Relaxed structures: Si0.84375Ge0.15625/Si on Si0.5Ge0.5(001)

Each layer is strained to the substrate's lattice, and an alloy is one quasirandom cell.

A superlattice of the two layers (Ge8Si88), relaxed in r2SCAN:
96
Lattice="7.8362 0 0 0 7.8362 0 0 0 32.248" pbc="T T T"
Si 0.001 0.001 0.693
Ge 3.917 0.007 0.683
Si 0.024 3.917 0.671
Si 3.893 3.912 0.66
Si 1.938 0.003 2.05
Si 1.963 3.914 2.027
Ge 5.873 3.913 2.028
Si 5.898 0.003 2.051
Si 5.88 1.938 3.405
Si 1.956 1.962 3.384
Si 1.98 5.874 3.365
Si 5.856 5.897 3.386
Si 0.003 1.958 4.732
Si 3.915 1.955 4.726
Ge 0.004 5.878 4.738
Si 3.915 5.881 4.731
Si 0.004 0.03 6.095
Si 3.915 0.006 6.073
Si 0 3.888 6.088
Si 3.918 3.913 6.067
Si 1.963 0.012 7.418
Si 5.873 0.012 7.419
Si 1.959 3.907 7.411
Si 5.878 3.907 7.412
Si 1.955 5.877 8.721
Si 5.882 5.874 8.727
Si 1.959 1.96 8.769
Si 5.877 1.964 8.775
Si 0.004 1.956 10.12
Si 3.914 1.98 10.098
Ge 0.004 5.881 10.118
Ge 3.914 5.854 10.095
Si 0.001 0.026 11.494
Ge 3.918 0.03 11.49
Si 0.024 3.893 11.472
Si 3.893 3.889 11.467
Si 1.938 0.012 12.849
Si 1.962 3.905 12.826
Ge 5.874 3.904 12.827
Si 5.899 0.012 12.851
Si 5.881 1.938 14.215
Si 1.955 1.961 14.193
Si 1.98 5.873 14.152
Si 5.857 5.896 14.174
Si 0.004 1.96 15.543
Si 3.914 1.954 15.533
Ge 0.005 5.876 15.53
Si 3.914 5.881 15.52
Si 0.006 0.02 16.895
Si 0 3.897 16.896
Si 3.918 3.92 16.863
Si 3.913 7.834 16.871
Si 1.964 0.002 18.223
Si 5.872 0.002 18.213
Si 1.966 3.916 18.215
Si 5.87 3.916 18.214
Si 5.876 5.877 19.548
Si 1.964 1.96 19.556
Si 5.873 1.959 19.552
Si 1.961 5.876 19.551
Si -0.001 1.96 20.886
Si 3.919 1.959 20.893
Si -0.001 5.877 20.885
Si 3.919 5.877 20.888
Si 0 0 22.222
Si 0 3.918 22.223
Si 3.919 3.919 22.225
Si 3.918 7.835 22.225
Si 1.959 0 23.56
Si 5.877 0 23.56
Si 1.959 3.918 23.56
Si 5.878 3.918 23.56
Si 1.959 1.959 24.897
Si 5.877 1.959 24.896
Si 1.959 5.878 24.897
Si 5.877 5.877 24.896
Si 3.919 1.959 26.234
Si 7.835 1.958 26.231
Si 3.919 5.877 26.234
Si 7.835 5.878 26.232
Si 3.92 0.001 27.571
Si 7.834 0 27.569
Si 0 3.918 27.565
Si 3.918 3.918 27.572
Si 1.955 3.92 28.904
Si 5.881 3.92 28.905
Si 1.957 7.835 28.902
Si 5.878 7.835 28.912
Si 1.952 1.958 30.235
Si 5.884 1.963 30.244
Si 1.954 5.879 30.24
Si 5.882 5.874 30.25
Si 0.004 1.956 31.591
Si 3.913 1.979 31.558
Si 0.004 5.88 31.59
Si 3.913 5.859 31.567
